Relaxed structures from a DFT study of CCO adsorbed on Mo(110)

They can include metastable forms and reference structures, such as a clean host or a free molecule. Learned potentials proposed many of the starting structures, and made any amorphous part.

A slab (C2Mo64O), relaxed in rev-vdW-DF2 with the first 32 atoms held:
67
Lattice="10.9074 0 0 -3.6358 10.2836 0 0 0 22.5" pbc="T T F"
Mo 0 0 6
Mo 2.727 0 6
Mo 5.454 0 6
Mo 8.181 0 6
Mo -0.909 2.571 6
Mo 1.818 2.571 6
Mo 4.545 2.571 6
Mo 7.272 2.571 6
Mo -1.818 5.142 6
Mo 0.909 5.142 6
Mo 3.636 5.142 6
Mo 6.363 5.142 6
Mo -2.727 7.713 6
Mo 0 7.713 6
Mo 2.727 7.713 6
Mo 5.454 7.713 6
Mo 0.909 1.285 8.226
Mo 3.636 1.285 8.226
Mo 6.363 1.285 8.226
Mo 9.089 1.285 8.226
Mo 0 3.856 8.226
Mo 2.727 3.856 8.226
Mo 5.454 3.856 8.226
Mo 8.181 3.856 8.226
Mo -0.909 6.427 8.226
Mo 1.818 6.427 8.226
Mo 4.545 6.427 8.226
Mo 7.272 6.427 8.226
Mo -1.818 8.998 8.226
Mo 0.909 8.998 8.226
Mo 3.636 8.998 8.226
Mo 6.363 8.998 8.226
Mo 9.975 2.538 10.418
Mo 2.75 7.745 10.418
Mo 2.727 0 10.463
Mo 5.449 0.011 10.463
Mo 8.181 0 10.457
Mo 1.805 2.577 10.478
Mo 4.526 2.584 10.475
Mo 7.26 2.572 10.463
Mo -1.808 5.132 10.478
Mo 0.909 5.142 10.453
Mo 6.362 5.142 10.463
Mo 3.625 5.152 10.478
Mo -2.709 7.7 10.475
Mo 0.013 7.707 10.478
Mo 5.465 7.712 10.463
Mo -3.631 10.273 10.463
Mo 0.909 1.268 12.601
Mo 3.612 1.308 12.601
Mo 6.359 1.288 12.6
Mo 9.085 1.28 12.588
Mo -0.068 3.76 12.611
Mo 5.424 3.871 12.601
Mo 8.164 3.85 12.601
Mo 4.561 6.433 12.601
Mo 7.301 6.412 12.601
Mo 1.886 6.523 12.612
Mo -1.794 8.976 12.601
Mo 0.909 9.016 12.601
Mo 3.64 9.004 12.588
Mo 6.366 8.996 12.6
Mo 2.68 3.889 12.668
Mo -0.863 6.395 12.667
C 0.905 5.144 13.921
C 0.891 5.146 15.248
O 0.878 5.147 16.415

A slab (C2Mo64O), relaxed in rev-vdW-DF2 with the first 32 atoms held:
67
Lattice="10.9074 0 0 -3.6358 10.2836 0 0 0 22.5" pbc="T T F"
Mo 0 0 6
Mo 2.727 0 6
Mo 5.454 0 6
Mo 8.181 0 6
Mo -0.909 2.571 6
Mo 1.818 2.571 6
Mo 4.545 2.571 6
Mo 7.272 2.571 6
Mo -1.818 5.142 6
Mo 0.909 5.142 6
Mo 3.636 5.142 6
Mo 6.363 5.142 6
Mo -2.727 7.713 6
Mo 0 7.713 6
Mo 2.727 7.713 6
Mo 5.454 7.713 6
Mo 0.909 1.285 8.226
Mo 3.636 1.285 8.226
Mo 6.363 1.285 8.226
Mo 9.089 1.285 8.226
Mo 0 3.856 8.226
Mo 2.727 3.856 8.226
Mo 5.454 3.856 8.226
Mo 8.181 3.856 8.226
Mo -0.909 6.427 8.226
Mo 1.818 6.427 8.226
Mo 4.545 6.427 8.226
Mo 7.272 6.427 8.226
Mo -1.818 8.998 8.226
Mo 0.909 8.998 8.226
Mo 3.636 8.998 8.226
Mo 6.363 8.998 8.226
Mo 9.984 2.545 10.432
Mo 2.747 7.735 10.432
Mo 0.003 -0.001 10.466
Mo 2.728 0.001 10.457
Mo 5.449 0.004 10.461
Mo 8.177 0.002 10.47
Mo 1.811 2.571 10.47
Mo 4.535 2.578 10.465
Mo 7.266 2.574 10.461
Mo -1.814 5.136 10.474
Mo 0.912 5.139 10.474
Mo 3.634 5.149 10.47
Mo 6.362 5.141 10.457
Mo -2.724 7.71 10.466
Mo 0.007 7.711 10.473
Mo 5.456 7.71 10.466
Mo 0.915 1.267 12.597
Mo 3.639 1.259 12.613
Mo 6.369 1.28 12.595
Mo 9.101 1.3 12.587
Mo -0.033 3.829 12.604
Mo 5.479 3.862 12.613
Mo 8.157 3.864 12.59
Mo 4.564 6.427 12.598
Mo 7.265 6.431 12.609
Mo 1.834 6.467 12.605
Mo -1.824 9.002 12.609
Mo 0.894 9.018 12.59
Mo 3.625 8.983 12.586
Mo 6.355 9.003 12.601
Mo 2.812 3.796 12.721
Mo -0.967 6.468 12.724
C 0.35 5.537 13.981
C 1.469 4.745 14.15
O 2.321 4.141 14.884

A slab (C2Mo64O), relaxed in rev-vdW-DF2 with the first 32 atoms held:
67
Lattice="10.9074 0 0 -3.6358 10.2836 0 0 0 22.5" pbc="T T F"
Mo 0 0 6
Mo 2.727 0 6
Mo 5.454 0 6
Mo 8.181 0 6
Mo -0.909 2.571 6
Mo 1.818 2.571 6
Mo 4.545 2.571 6
Mo 7.272 2.571 6
Mo -1.818 5.142 6
Mo 0.909 5.142 6
Mo 3.636 5.142 6
Mo 6.363 5.142 6
Mo -2.727 7.713 6
Mo 0 7.713 6
Mo 2.727 7.713 6
Mo 5.454 7.713 6
Mo 0.909 1.285 8.226
Mo 3.636 1.285 8.226
Mo 6.363 1.285 8.226
Mo 9.089 1.285 8.226
Mo 0 3.856 8.226
Mo 2.727 3.856 8.226
Mo 5.454 3.856 8.226
Mo 8.181 3.856 8.226
Mo -0.909 6.427 8.226
Mo 1.818 6.427 8.226
Mo 4.545 6.427 8.226
Mo 7.272 6.427 8.226
Mo -1.818 8.998 8.226
Mo 0.909 8.998 8.226
Mo 3.636 8.998 8.226
Mo 6.363 8.998 8.226
Mo 5.477 0.033 10.418
Mo 9.066 5.109 10.418
Mo 8.193 -0.001 10.463
Mo -0.904 2.56 10.463
Mo 1.818 2.571 10.463
Mo 4.54 2.582 10.463
Mo 7.272 2.571 10.457
Mo 0.896 5.148 10.478
Mo 6.351 5.143 10.463
Mo 3.617 5.155 10.475
Mo -2.716 7.703 10.478
Mo 0 7.713 10.453
Mo 2.717 7.723 10.478
Mo 5.454 7.713 10.463
Mo -3.617 10.27 10.475
Mo -0.896 10.277 10.478
Mo 0.933 1.262 12.601
Mo 3.636 1.303 12.601
Mo 6.367 1.291 12.588
Mo 9.093 1.283 12.6
Mo 0 3.838 12.601
Mo 2.703 3.879 12.601
Mo 5.45 3.859 12.6
Mo 8.177 3.85 12.588
Mo -0.977 6.331 12.611
Mo 4.516 6.442 12.601
Mo 7.255 6.421 12.601
Mo 3.653 9.004 12.601
Mo 6.393 8.983 12.601
Mo 0.977 9.094 12.611
Mo 1.772 6.46 12.666
Mo -1.771 8.965 12.668
C 0.007 7.708 13.921
C 0.028 7.693 15.248
O 0.048 7.679 16.414

A slab (C2Mo64O), relaxed in rev-vdW-DF2 with the first 32 atoms held:
67
Lattice="10.9074 0 0 -3.6358 10.2836 0 0 0 22.5" pbc="T T F"
Mo 0 0 6
Mo 2.727 0 6
Mo 5.454 0 6
Mo 8.181 0 6
Mo -0.909 2.571 6
Mo 1.818 2.571 6
Mo 4.545 2.571 6
Mo 7.272 2.571 6
Mo -1.818 5.142 6
Mo 0.909 5.142 6
Mo 3.636 5.142 6
Mo 6.363 5.142 6
Mo -2.727 7.713 6
Mo 0 7.713 6
Mo 2.727 7.713 6
Mo 5.454 7.713 6
Mo 0.909 1.285 8.226
Mo 3.636 1.285 8.226
Mo 6.363 1.285 8.226
Mo 9.089 1.285 8.226
Mo 0 3.856 8.226
Mo 2.727 3.856 8.226
Mo 5.454 3.856 8.226
Mo 8.181 3.856 8.226
Mo -0.909 6.427 8.226
Mo 1.818 6.427 8.226
Mo 4.545 6.427 8.226
Mo 7.272 6.427 8.226
Mo -1.818 8.998 8.226
Mo 0.909 8.998 8.226
Mo 3.636 8.998 8.226
Mo 6.363 8.998 8.226
Mo 1.813 2.536 10.439
Mo 9.996 2.569 10.449
Mo -1.807 5.14 10.446
Mo -0.918 10.251 10.425
Mo 5.447 0.006 10.48
Mo 8.171 0.004 10.467
Mo 4.53 2.571 10.469
Mo 7.271 2.572 10.462
Mo 0.911 5.144 10.456
Mo 3.65 5.145 10.498
Mo 6.373 5.152 10.456
Mo 0.007 7.711 10.457
Mo 2.731 7.715 10.464
Mo 5.441 7.72 10.473
Mo 8.18 7.709 10.468
Mo 7.262 10.279 10.47
Mo 0.913 1.284 12.572
Mo 6.411 1.304 12.633
Mo 9.075 1.286 12.608
Mo -0.011 3.869 12.601
Mo 2.629 3.915 12.647
Mo 8.251 3.861 12.609
Mo -0.899 6.436 12.606
Mo 1.773 6.477 12.618
Mo 7.319 6.453 12.562
Mo -1.788 9.028 12.587
Mo 0.915 9.023 12.61
Mo 3.653 8.964 12.616
Mo 6.363 8.997 12.6
Mo 3.652 1.295 12.686
Mo 5.638 3.882 12.66
Mo 4.458 6.436 12.694
C 4.131 2.804 13.978
C 4.046 4.174 14.192
O 4.994 5.088 14.428

A slab (C2Mo64O), relaxed in rev-vdW-DF2 with the first 32 atoms held:
67
Lattice="10.9074 0 0 -3.6358 10.2836 0 0 0 22.5" pbc="T T F"
Mo 0 0 6
Mo 2.727 0 6
Mo 5.454 0 6
Mo 8.181 0 6
Mo -0.909 2.571 6
Mo 1.818 2.571 6
Mo 4.545 2.571 6
Mo 7.272 2.571 6
Mo -1.818 5.142 6
Mo 0.909 5.142 6
Mo 3.636 5.142 6
Mo 6.363 5.142 6
Mo -2.727 7.713 6
Mo 0 7.713 6
Mo 2.727 7.713 6
Mo 5.454 7.713 6
Mo 0.909 1.285 8.226
Mo 3.636 1.285 8.226
Mo 6.363 1.285 8.226
Mo 9.089 1.285 8.226
Mo 0 3.856 8.226
Mo 2.727 3.856 8.226
Mo 5.454 3.856 8.226
Mo 8.181 3.856 8.226
Mo -0.909 6.427 8.226
Mo 1.818 6.427 8.226
Mo 4.545 6.427 8.226
Mo 7.272 6.427 8.226
Mo -1.818 8.998 8.226
Mo 0.909 8.998 8.226
Mo 3.636 8.998 8.226
Mo 6.363 8.998 8.226
Mo 8.176 0.008 10.443
Mo 6.35 5.119 10.436
Mo 2.73 7.712 10.447
Mo 0.017 0 10.482
Mo 2.735 0.006 10.451
Mo -0.908 2.571 10.454
Mo 1.819 2.569 10.465
Mo 4.545 2.569 10.469
Mo 7.273 2.568 10.461
Mo 0.908 5.142 10.453
Mo 3.632 5.144 10.459
Mo 9.081 5.135 10.46
Mo -2.719 7.713 10.495
Mo -0.014 7.714 10.5
Mo 5.457 7.704 10.468
Mo 1.819 10.281 10.466
Mo 0.932 1.271 12.593
Mo 3.634 1.287 12.605
Mo 6.372 1.296 12.595
Mo 9.083 1.327 12.615
Mo 8.198 3.823 12.605
Mo -0.006 3.898 12.606
Mo 2.735 3.85 12.596
Mo 5.468 3.877 12.582
Mo 1.887 6.426 12.615
Mo 4.52 6.427 12.587
Mo 7.28 6.398 12.638
Mo 0.96 9.028 12.567
Mo 3.632 9.006 12.617
Mo -0.773 6.364 12.694
Mo -1.805 9.051 12.742
Mo 6.24 9.075 12.665
C 7.476 8.157 13.968
C -2.344 7.314 14.116
O -1.095 7.57 14.491
